Relaxed surfaces of RbCsHf4Zr4N10 (P2/m)

Miller indices refer to the conventional cell with roughly a = 5.7 Å, b = 3.3 Å, c = 14.9 Å, beta = 97.3°. A slab's termination, or an adsorbate's site, needn't be the most stable one. Unless it was free, the lattice is the bulk crystal's, which may come from another functional.

A (111) slab (4 Cs, 16 Hf, 40 N, 4 Rb and 16 Zr atoms), relaxed in r2SCAN+rVV10 with the first 28 atoms held:
80
Lattice="6.5216 0 0 -0.0056 15.2561 0 0 0 27.3223" pbc="T T F"
Zr 1.627 6.166 11.849
Zr 4.886 6.165 11.848
Hf 3.264 11.546 12.253
Hf -0.001 11.551 12.252
N 3.253 4.608 12.421
N 6.517 4.609 12.423
N 4.889 9.949 12.814
N 1.631 9.95 12.817
Hf 1.62 3.012 12.984
Hf 4.885 3.007 12.985
Zr -0.003 8.393 13.39
Zr 3.257 8.392 13.389
N 6.51 1.842 13.658
N 3.255 1.856 13.665
N 1.626 6.93 13.987
N 4.887 6.93 13.987
Cs 1.623 14.558 13.987
Rb 4.884 14.558 13.987
N -0.004 12.004 14.31
N 3.263 12.017 14.317
Zr 3.254 5.467 14.585
Zr 6.516 5.468 14.586
Hf 1.632 10.848 14.99
Hf 4.889 10.853 14.989
N 1.62 3.909 15.158
N 4.885 3.911 15.16
N -0.001 9.252 15.554
N 3.256 9.251 15.552
Rb 1.183 14.997 7.189
Cs 4.318 1.747 7.354
N 0.149 2.42 8.375
N 1.625 8.044 8.781
N 4.89 8.049 8.781
N 3.204 13.259 8.817
N 6.508 13.24 8.864
Zr 3.258 6.832 9.165
Zr 6.515 6.816 9.197
Hf 1.607 12.278 9.543
Hf 4.852 12.326 9.515
N 1.646 5.322 9.791
N 4.87 5.318 9.764
Hf 0.052 3.52 9.943
N -0.001 10.568 10.184
N 3.257 10.571 10.184
Hf 3.26 3.826 10.458
Zr 1.625 9.221 10.473
Zr 4.894 9.233 10.467
Rb 6.516 0.175 10.709
Cs 3.251 0.091 10.833
N 4.844 2.618 10.94
N 1.7 2.614 10.991
N 3.258 7.629 11.225
N 6.517 7.637 11.217
N 1.629 12.683 11.584
N 4.881 12.703 11.577
Hf 3.256 2.279 15.646
Hf 6.512 2.244 15.686
Zr 1.616 7.632 16.114
Zr 4.897 7.632 16.111
N 4.861 1.135 16.401
N 1.647 1.158 16.414
N 6.515 6.149 16.721
N 3.257 6.167 16.721
Rb 3.275 13.741 17.038
N 1.631 11.201 17.117
N 4.887 11.199 17.12
Zr 1.592 4.648 17.316
Zr 4.917 4.646 17.32
Hf -0.002 9.971 17.514
Hf 3.258 9.974 17.524
N 3.258 3.202 17.835
N 6.513 3.212 17.829
Hf 1.741 1.686 18.347
Hf 4.77 1.676 18.338
N 1.631 8.495 18.291
N 4.885 8.491 18.286
Zr 3.256 7.09 18.687
Zr 6.517 7.094 18.696
N 3.255 0.59 19.03
Cs 0.021 13.371 19.131

A (10-3) slab (3 Cs, 12 Hf, 30 N, 3 Rb and 12 Zr atoms), relaxed in r2SCAN+rVV10 with the first 24 atoms held:
60
Lattice="3.2626 0 0 0 21.0951 0 0 0 28.1309" pbc="T T F"
Hf 1.631 11.372 12.009
N 0 12.706 12.027
N 1.631 19.398 12.147
Hf 0 20.747 12.178
N 1.631 1.311 12.52
Zr 0 2.942 12.834
N 1.631 4.505 13.079
Cs 1.631 15.052 13.079
Zr 0 6.067 13.325
N 1.631 7.699 13.638
Hf 0 9.358 13.981
N 1.631 10.707 14.011
N 0 17.399 14.132
Hf 1.631 18.733 14.149
N 0 20.396 14.497
Zr 1.631 0.93 14.812
N 0 2.491 15.058
Rb 0 13.038 15.058
Zr 1.631 4.051 15.303
N 0 5.681 15.618
Hf 1.631 7.344 15.966
N 0 8.678 15.984
N 1.631 15.369 16.104
Hf 0 16.718 16.135
Cs 1.631 20.697 7.57
N 1.631 2.425 8.251
Hf 0 3.708 8.478
N 1.631 5.344 8.591
Zr 0 6.912 8.996
N 1.631 8.514 9.085
Zr 0 10.053 9.51
N 1.631 11.514 9.704
Hf 0 13.395 10.072
N 1.631 14.598 10.094
N 0 0.355 10.158
Hf 1.631 1.64 10.247
N 0 3.342 10.541
Rb 0 17.231 10.582
Zr 1.631 4.989 10.902
N 0 6.513 11.122
Zr 1.631 8.042 11.375
N 0 9.7 11.62
N 1.631 18.383 16.516
Zr 0 20.044 16.762
N 1.631 0.481 17.016
Zr 0 2.004 17.233
N 1.631 3.649 17.594
Cs 1.631 10.801 17.776
Hf 0 5.367 17.903
N 1.631 6.642 17.982
N 0 13.485 18.022
Hf 1.631 14.684 18.044
N 0 16.57 18.423
Zr 1.631 18.032 18.626
Zr 1.631 0.077 19.14
N 0 19.57 19.051
N 0 1.641 19.54
Hf 1.631 3.287 19.658
N 0 4.56 19.883
Rb 0 7.282 20.561

A (10-2) slab (3 Cs, 12 Hf, 30 N, 3 Rb and 12 Zr atoms), relaxed in r2SCAN+rVV10 with the first 29 atoms held:
60
Lattice="3.2626 0 0 0 17.5194 0 0 0 30.5603" pbc="T T F"
N 1.631 8.951 12.462
Hf 0 7.63 12.737
Zr 0 4.276 12.841
N 1.631 5.937 12.778
N 1.631 2.699 12.955
Rb 0 11.458 12.955
Zr 0 1.121 13.069
N 1.631 16.98 13.132
Hf 0 15.287 13.173
N 1.631 13.966 13.448
N 0 7.42 14.842
Hf 1.631 6.116 15.126
Zr 1.631 2.759 15.224
N 0 4.418 15.162
N 0 1.183 15.337
Cs 1.631 9.943 15.337
Hf 1.631 13.77 15.548
N 0 15.468 15.512
Zr 1.631 17.127 15.451
N 0 12.466 15.832
N 1.631 5.921 17.227
N 1.631 2.906 17.542
Hf 0 4.6 17.502
Zr 0 1.246 17.606
Rb 0 8.428 17.719
N 1.631 17.188 17.719
Zr 0 15.61 17.833
Hf 0 12.256 17.937
N 1.631 13.949 17.897
Rb 0 15.355 6.995
Zr 0 4.109 8.4
N 1.631 5.37 8.364
N 1.631 2.419 8.451
N 1.631 17.031 8.643
Hf 0 0.887 8.657
Cs 1.631 12.926 9.86
N 0 10.43 10.212
Zr 1.631 5.973 10.345
Hf 1.631 9.239 10.438
N 0 4.253 10.546
N 0 7.392 10.478
N 0 0.94 10.732
Zr 1.631 2.608 10.761
Hf 1.631 16.687 10.757
N 0 15.46 11.065
N 1.631 10.938 18.173
N 0 4.424 19.585
N 0 1.413 19.902
Hf 1.631 3.197 19.891
Zr 1.631 17.23 19.942
N 0 15.623 20.083
Hf 1.631 10.628 20.216
N 0 12.513 20.193
Zr 1.631 13.946 20.197
N 0 9.451 20.461
Cs 1.631 6.822 21.023
N 1.631 2.799 21.936
Hf 0 1.551 21.998
Zr 0 15.928 22.216
N 1.631 17.394 22.262

A (10-1) slab (2 Cs, 8 Hf, 20 N, 2 Rb and 8 Zr atoms), relaxed in r2SCAN+rVV10 with the first 18 atoms held:
40
Lattice="3.2626 0 0 0 15.2523 0 0 0 29.4298" pbc="T T F"
Hf 1.631 1.616 12.351
Zr 0 7.004 12.744
N 0 0.466 13.028
N 1.631 5.541 13.345
Cs 1.631 13.167 13.345
N 0 10.615 13.663
Zr 0 4.078 13.946
Hf 1.631 9.465 14.34
N 1.631 2.52 14.525
N 0 7.863 14.906
Hf 0 0.924 15.093
Zr 1.631 6.307 15.482
N 1.631 15.007 15.767
N 0 4.845 16.082
Rb 0 12.472 16.082
N 1.631 9.936 16.397
Zr 1.631 3.384 16.682
Hf 0 8.767 17.071
N 0 11.564 8.152
Hf 1.631 10.655 8.813
N 0 8.975 9.602
Rb 0 13.774 9.554
Zr 1.631 7.676 10.183
N 0 6.127 10.605
N 1.631 11.291 10.854
Zr 1.631 4.738 11.331
Hf 0 10.208 11.555
N 0 3.184 11.84
N 1.631 8.532 12.165
N 0 1.842 17.257
N 1.631 7.214 17.6
Hf 1.631 0.153 17.856
Zr 0 5.643 18.098
N 0 14.32 18.568
N 1.631 4.252 18.828
Zr 0 2.705 19.234
N 1.631 1.389 19.817
Cs 1.631 11.751 19.953
Hf 0 14.988 20.594
N 1.631 14.071 21.271
